Relaxed structures: Pm-3m AuZn(110) on F-43m GaSb(110)

2 cells of AuZn(110) on 1 of GaSb(110), with [1-10] along [1-10]; the film is strained by −2.7% and −2.7% in the plane and +3.3% along its normal. The learned potential PET-MAD placed the film on the substrate, for up to three pairs of terminations. DFT then relaxed up to 6 Å on each side of the interface, with the rest of the substrate held and the rest of the film rigid, and the same atoms of each slab alone.

The interface (12 Au, 11 Ga, 11 Sb and 12 Zn atoms), relaxed in r2SCAN+rVV10:
46
Lattice="4.3202 0 0 0 6.1097 0 0 0 50.4" pbc="T T F"
Sb 2.155 1.736 7.323
Ga 4.313 0.458 8.103
Ga 2.165 3.026 9.66
Sb 0.003 4.568 9.788
Ga 0.003 0.015 11.931
Sb 2.163 1.552 11.895
Ga 2.16 3.055 14.077
Sb 0 4.582 14.077
Ga 0 0 16.237
Sb 2.16 1.527 16.237
Ga 2.16 3.055 18.397
Sb 0 4.582 18.397
Ga 0 0 20.557
Sb 2.16 1.527 20.557
Ga 2.16 3.055 22.717
Sb 0 4.582 22.717
Ga 0.021 0.002 24.886
Sb 2.181 1.524 24.864
Ga 2.195 3.107 26.971
Sb 0.036 4.605 27.062
Sb 2.207 1.562 29.124
Ga 0.064 6.054 29.302
Zn 2.723 3.183 31.284
Au 0.55 4.66 31.393
Zn 2.718 0.007 31.644
Au 0.56 1.68 31.767
Au 2.642 4.554 33.758
Au 2.659 1.548 33.87
Zn 0.489 3.141 33.912
Zn 0.489 6.082 33.892
Zn 2.648 0.004 36.123
Zn 2.652 3.077 36.133
Au 0.476 1.536 36.152
Au 0.504 4.593 36.216
Zn 0.504 0.015 38.444
Au 2.665 1.542 38.444
Zn 0.504 3.069 38.444
Au 2.665 4.597 38.444
Zn 2.662 0.015 40.746
Au 0.501 1.54 40.699
Zn 2.662 3.07 40.746
Au 0.501 4.595 40.699
Au 2.656 1.538 43.009
Au 2.656 4.593 43.009
Zn 0.497 0.012 43.136
Zn 0.497 3.067 43.136

The strained slab of Pm-3m AuZn(110) alone (12 Au and 12 Zn atoms), relaxed in r2SCAN+rVV10:
24
Lattice="4.3202 0 0 0 6.1097 0 0 0 25.6" pbc="T T F"
Zn 2.649 0.037 6.97
Au 0.489 1.564 7.027
Zn 2.649 3.091 6.971
Au 0.489 4.619 7.029
Zn 0.494 0.037 9.273
Zn 0.494 3.091 9.272
Au 2.655 1.564 9.398
Au 2.654 4.619 9.396
Au 0.499 1.564 11.63
Au 0.499 4.619 11.627
Zn 2.66 0.037 11.664
Zn 2.66 3.092 11.664
Zn 0.505 0.038 13.932
Au 2.666 1.566 13.932
Zn 0.505 3.093 13.932
Au 2.666 4.621 13.932
Zn 2.663 0.039 16.233
Au 0.502 1.564 16.187
Zn 2.663 3.094 16.233
Au 0.502 4.619 16.187
Au 2.657 1.562 18.496
Au 2.657 4.617 18.496
Zn 0.498 0.036 18.623
Zn 0.498 3.091 18.623
